Relaxed crystal structures

BaPtH6 (R-3m), relaxed in r2SCAN:
{"group": "R-3m", "cell": {"a": 5.091, "c": 12.773}, "sites": [["Pt", "3a", 0, 0, 0], ["Ba", "3b", 0, 0, 0.5], ["H", "18h", -0.1539, 0.1539, 0.0711]]}
